Relaxed structures: P31c Si3N4(10-10) on Pbcn Rh2O3(100)

2 cells of Si3N4(10-10) on 3 of Rh2O3(100), with [0001] along [001]; the film is strained by +0.3% and −4.2% in the plane and +1.2% along its normal. The learned potential PET-MAD placed the film on the substrate, for up to three pairs of terminations. DFT then relaxed up to 6 Å on each side of the interface, with the rest of the substrate held and the rest of the film rigid, and the same atoms of each slab alone.

The strained slab of P31c Si3N4(10-10) alone (96 N and 72 Si atoms), relaxed in r2SCAN+rVV10:
168
Lattice="0 5.3801 0 -15.5306 0 0 0 0 34.56" pbc="T T F"
N -8.857 1.673 6.948
N -1.092 1.673 6.947
N -13.831 2.316 7.099
N -6.065 2.316 7.1
N -11.161 3.566 7.548
N -3.396 3.565 7.548
Si -15.12 1.511 7.64
Si -7.354 1.511 7.641
Si -9.793 2.637 7.841
Si -2.027 2.637 7.841
Si -12.581 2.561 8.14
Si -4.815 2.561 8.141
Si -11.529 4.864 8.815
Si -3.763 4.864 8.815
N -12.333 1.023 9.049
N -4.567 1.023 9.049
N -15.119 0.669 9.186
N -7.354 0.669 9.187
N -12.73 3.775 9.373
N -4.964 3.775 9.374
N -9.546 2.341 9.503
N -1.781 2.341 9.503
N -10.058 4.967 9.741
N -2.292 4.967 9.742
Si -8.897 0.827 9.998
Si -1.131 0.827 9.998
Si -13.698 0.803 10.236
Si -5.933 0.803 10.236
Si -9.887 3.52 10.674
Si -2.122 3.52 10.674
Si -12.857 3.511 11.022
Si -5.092 3.51 11.022
N -13.952 2.235 11.24
N -6.187 2.235 11.24
N -13.467 5.033 11.541
N -5.702 5.033 11.541
N -11.265 3.203 11.635
N -3.5 3.203 11.635
N -8.561 1.033 11.682
N -0.795 1.033 11.683
N -8.601 3.733 11.781
N -0.835 3.733 11.781
Si -15.394 2.387 12.165
Si -7.629 2.387 12.165
Si -8.681 5.123 12.778
Si -0.915 5.123 12.778
Si -11.038 3.531 13.3
Si -3.273 3.531 13.3
Si -13.504 5.159 13.275
Si -5.739 5.159 13.275
N -10.212 5.022 13.567
N -2.447 5.022 13.567
N -12.655 1.097 13.92
N -4.89 1.097 13.92
N -15.128 2.468 13.885
N -7.362 2.468 13.885
N -12.655 3.788 13.852
N -4.89 3.788 13.852
N -15.124 5.158 13.887
N -7.359 5.158 13.887
N -10.212 2.335 14.202
N -2.446 2.335 14.202
Si -11.036 0.843 14.465
Si -3.27 0.843 14.465
Si -13.506 2.47 14.493
Si -5.741 2.47 14.493
Si -8.689 2.467 15.001
Si -0.924 2.467 15.001
Si -15.412 5.152 15.599
Si -7.647 5.152 15.599
N -8.611 1.1 16.027
N -0.845 1.1 16.027
N -11.232 0.509 16.146
N -3.467 0.509 16.146
N -8.577 3.791 16.061
N -0.811 3.791 16.061
N -13.418 2.339 16.214
N -5.653 2.339 16.214
N -13.967 5.024 16.535
N -6.202 5.024 16.535
Si -12.787 0.85 16.813
Si -5.021 0.85 16.813
Si -9.888 0.85 17.168
Si -2.123 0.85 17.168
Si -13.767 3.537 17.386
Si -6.002 3.537 17.386
Si -8.906 3.542 17.746
Si -1.141 3.542 17.746
N -10.088 2.337 18.021
N -2.322 2.337 18.021
N -9.536 5.035 18.34
N -1.771 5.035 18.34
N -15.113 3.196 18.404
N -7.348 3.196 18.404
N -12.459 1.097 18.499
N -4.694 1.097 18.499
N -12.493 3.789 18.532
N -4.728 3.789 18.532
Si -11.53 2.459 18.959
Si -3.765 2.459 18.959
Si -12.571 5.155 19.559
Si -4.805 5.155 19.559
Si -14.921 3.531 20.087
Si -7.155 3.531 20.087
Si -9.621 5.159 20.062
Si -1.856 5.159 20.062
N -14.095 5.022 20.355
N -6.33 5.022 20.355
N -8.772 3.788 20.64
N -1.007 3.788 20.64
N -8.773 1.097 20.708
N -1.007 1.097 20.708
N -11.245 2.468 20.672
N -3.48 2.468 20.672
N -11.241 5.158 20.675
N -3.476 5.158 20.675
N -14.094 2.335 20.989
N -6.329 2.335 20.989
Si -14.918 0.843 21.253
Si -7.153 0.843 21.253
Si -9.624 2.47 21.281
Si -1.858 2.47 21.281
Si -12.572 2.467 21.789
Si -4.807 2.467 21.789
Si -11.508 5.102 22.392
Si -3.743 5.102 22.392
N -12.48 1.069 22.772
N -4.715 1.069 22.772
N -15.143 0.514 22.917
N -7.378 0.514 22.917
N -12.45 3.755 22.874
N -4.685 3.755 22.874
N -9.582 2.354 23.013
N -1.817 2.354 23.013
N -10.067 4.94 23.311
N -2.302 4.94 23.311
Si -8.97 0.833 23.531
Si -1.204 0.833 23.531
Si -13.766 0.851 23.876
Si -6.001 0.851 23.876
Si -9.814 3.51 24.317
Si -2.049 3.51 24.317
Si -12.784 3.537 24.56
Si -5.018 3.537 24.56
N -13.949 2.298 24.799
N -6.184 2.298 24.799
N -13.423 5.058 25.048
N -5.658 5.058 25.048
N -8.837 1.092 25.179
N -1.072 1.092 25.179
N -11.239 3.369 25.359
N -3.473 3.369 25.359
N -8.448 3.73 25.499
N -0.683 3.73 25.499
Si -15.413 2.191 25.731
Si -7.647 2.191 25.731
Si -8.7 5.263 26.417
Si -0.934 5.263 26.417
Si -13.677 5.339 26.71
Si -5.912 5.339 26.71
Si -11.246 4.198 26.917
Si -3.481 4.198 26.917
N -15.041 0.894 27.015
N -7.276 0.894 27.015
N -9.963 5.029 27.441
N -2.197 5.029 27.441
N -12.756 4.361 27.606
N -4.991 4.361 27.606
